Relaxed crystal structures

NaLi2YSb2 (P-3m1), relaxed in HSE06:
{"group": "P-3m1", "cell": {"a": 4.612, "c": 7.386}, "sites": [["Na", "1a", 0, 0, 0], ["Li", "2d", "1/3", "2/3", 0.1659], ["Y", "1b", 0, 0, 0.5], ["Sb", "2d", "1/3", "2/3", 0.7394]]}

NaSb (P21/c), relaxed in HSE06:
{"group": "P2_1/c", "cell": {"a": 6.79, "b": 6.337, "c": 12.478, "beta": 117.39}, "sites": [["Sb", "4e", 0.308, 0.9013, 0.2956], ["Sb", "4e", 0.2933, 0.1609, 0.1056], ["Na", "4e", 0.2291, 0.3988, 0.3264], ["Na", "4e", 0.233, 0.6622, 0.0396]]}

NaSb2 (C2/m), relaxed in HSE06:
{"group": "C2/m", "cell": {"a": 13.478, "b": 4.24, "c": 6.543, "beta": 87.55}, "sites": [["Sb", "4i", 0.0311, 0, 0.2047], ["Sb", "4i", 0.173, 0.5, 0.1505], ["Na", "4i", 0.156, 0.5, 0.6512]]}

NaSb (I41/acd), relaxed in HSE06:
{"group": "I4_1/acd", "origin": 2, "cell": {"a": 12.339, "c": 6.313}, "sites": [["Sb", "16f", 0.1537, 0.4037, 0.125], ["Na", "16f", 0.3853, 0.6353, 0.125]]}

NaLiSb4 (C2/m), relaxed in HSE06:
{"group": "C2/m", "cell": {"a": 14.134, "b": 4.223, "c": 12.181, "beta": 96.05}, "sites": [["Sb", "4i", 0.0885, 0, 0.3855], ["Sb", "4i", 0.9869, 0, 0.1712], ["Sb", "4i", 0.2134, 0.5, 0.3265], ["Sb", "4i", 0.8531, 0.5, 0.1915], ["Na", "4i", 0.1552, 0.5, 0.071], ["Li", "4i", 0.3323, 0, 0.4367]]}

NaLi2YSb2 (P63/mmc), relaxed in HSE06:
{"group": "P6_3/mmc", "cell": {"a": 4.588, "c": 16.447}, "sites": [["Y", "2a", 0, 0, 0], ["Na", "2b", 0, 0, 0.25], ["Sb", "4f", "1/3", "2/3", 0.1083], ["Li", "4f", "1/3", "2/3", 0.6225]]}

NaLi5YSb3 (P63mc), relaxed in HSE06:
{"group": "P6_3mc", "cell": {"a": 4.575, "c": 24.188}, "sites": [["Na", "2b", "1/3", "2/3", 0], ["Sb", "2a", 0, 0, 0.0935], ["Li", "2b", "1/3", "2/3", 0.5858], ["Y", "2b", "1/3", "2/3", 0.1687], ["Sb", "2b", "1/3", "2/3", 0.741], ["Li", "2a", 0, 0, 0.2757], ["Li", "2b", "1/3", "2/3", 0.3106], ["Li", "2b", "1/3", "2/3", 0.8613], ["Sb", "2a", 0, 0, 0.3954], ["Li", "2b", "1/3", "2/3", 0.42]]}

NaSb (P212121), relaxed in HSE06:
{"group": "P2_12_12_1", "cell": {"a": 6.869, "b": 6.394, "c": 11.192}, "sites": [["Sb", "4a", 0.2711, 0.1176, 0.2921], ["Sb", "4a", 0.4121, 0.3916, 0.1099], ["Na", "4a", 0.4365, 0.8949, 0.0443], ["Na", "4a", 0.1606, 0.6269, 0.3169]]}
